Relaxed crystal structures

CaNiRuB2 (I-4m2), relaxed in r2SCAN:
{"group": "I-4m2", "cell": {"a": 3.706, "c": 9.982}, "sites": [["Ca", "2a", 0, 0, 0], ["Ni", "2c", 0, 0.5, 0.25], ["Ru", "2d", 0, 0.5, 0.75], ["B", "4e", 0, 0, 0.3361]]}

Ni3CdB2 (C2/m), relaxed in r2SCAN:
{"group": "C2/m", "cell": {"a": 9.653, "b": 2.906, "c": 8.839, "beta": 101.25}, "sites": [["Ni", "4i", 0.3623, 0, 0.9978], ["Ni", "4i", 0.4927, 0, 0.2667], ["Ni", "4i", 0.218, 0, 0.2324], ["Cd", "4i", 0.862, 0, 0.4711], ["B", "4i", 0.015, 0, 0.1065], ["B", "4i", 0.8424, 0, 0.1713]]}

Ni6CdZnB4 (C2/m), relaxed in r2SCAN:
{"group": "C2/m", "cell": {"a": 9.534, "b": 2.881, "c": 17.222, "beta": 101.35}, "sites": [["Ni", "4i", 0.3614, 0, 0.2395], ["Ni", "4i", 0.4934, 0, 0.3789], ["Ni", "4i", 0.2174, 0, 0.3609], ["Ni", "4i", 0.6376, 0, 0.2415], ["Ni", "4i", 0.5054, 0, 0.1012], ["Ni", "4i", 0.7815, 0, 0.1196], ["Zn", "4i", 0.1383, 0, 0.0118], ["Cd", "4i", 0.8612, 0, 0.4833], ["B", "4i", 0.0149, 0, 0.2952], ["B", "4i", 0.8423, 0, 0.329], ["B", "4i", 0.9846, 0, 0.1859], ["B", "4i", 0.1562, 0, 0.1512]]}

Ni3GaB2 (C2/m), relaxed in r2SCAN:
{"group": "C2/m", "cell": {"a": 9.512, "b": 2.889, "c": 8.262, "beta": 101.43}, "sites": [["Ni", "4i", 0.3606, 0, 0.9953], ["Ni", "4i", 0.4947, 0, 0.2931], ["Ni", "4i", 0.2159, 0, 0.258], ["Ga", "4i", 0.8621, 0, 0.4715], ["B", "4i", 0.0123, 0, 0.1116], ["B", "4i", 0.8412, 0, 0.1803]]}

Ni5CdB4 (C2/m), relaxed in r2SCAN:
{"group": "C2/m", "cell": {"a": 9.547, "b": 2.92, "c": 14.384, "beta": 112.62}, "sites": [["Ni", "4i", 0.3567, 0, -0.0083], ["Ni", "4i", 0.5411, 0, 0.1752], ["Ni", "4i", 0.2596, 0, 0.1666], ["Ni", "4i", 0.447, 0, 0.3459], ["Ni", "4i", 0.1656, 0, 0.3242], ["Cd", "4i", 0.8548, 0, 0.4789], ["B", "4i", 0.0292, 0, 0.0665], ["B", "4i", 0.8714, 0, 0.1063], ["B", "4i", 0.9365, 0, 0.242], ["B", "4i", 0.7776, 0, 0.2845]]}

Ni6CdZnB4 (Cm), relaxed in r2SCAN:
{"group": "Cm", "cell": {"a": 9.517, "b": 2.881, "c": 8.637, "beta": 101.42}, "sites": [["Ni", "2a", 0.362, 0, 0.998], ["Ni", "2a", 0.6379, 0, 0.002], ["Ni", "2a", 0.4962, 0, 0.2785], ["Ni", "2a", 0.5083, 0, 0.7245], ["Ni", "2a", 0.2169, 0, 0.2395], ["Ni", "2a", 0.7803, 0, 0.7581], ["Cd", "2a", 0.858, 0, 0.478], ["Zn", "2a", 0.1343, 0, 0.5332], ["B", "2a", 0.015, 0, 0.1095], ["B", "2a", 0.9844, 0, 0.8911], ["B", "2a", 0.843, 0, 0.1765], ["B", "2a", 0.1566, 0, 0.8217]]}

Ni6CdZnB4 (P6422), relaxed in r2SCAN:
{"group": "P6_422", "cell": {"a": 4.869, "c": 17.267}, "sites": [["Zn", "3a", 0, 0, 0], ["Cd", "3b", 0, 0, 0.5], ["Ni", "6f", 0.5, 0, 0.1047], ["Ni", "6f", 0.5, 0, 0.251], ["Ni", "6f", 0.5, 0, 0.3942], ["B", "6i", 0.3901, 0.7802, 0], ["B", "6j", 0.3885, 0.777, 0.5]]}

Ni3CdB2 (P6222), relaxed in r2SCAN:
{"group": "P6_222", "cell": {"a": 4.929, "c": 8.681}, "sites": [["Cd", "3a", 0, 0, 0], ["Ni", "6f", 0.5, 0, 0.2089], ["Ni", "3d", 0.5, 0, 0.5], ["B", "6i", 0.3874, 0.7748, 0]]}
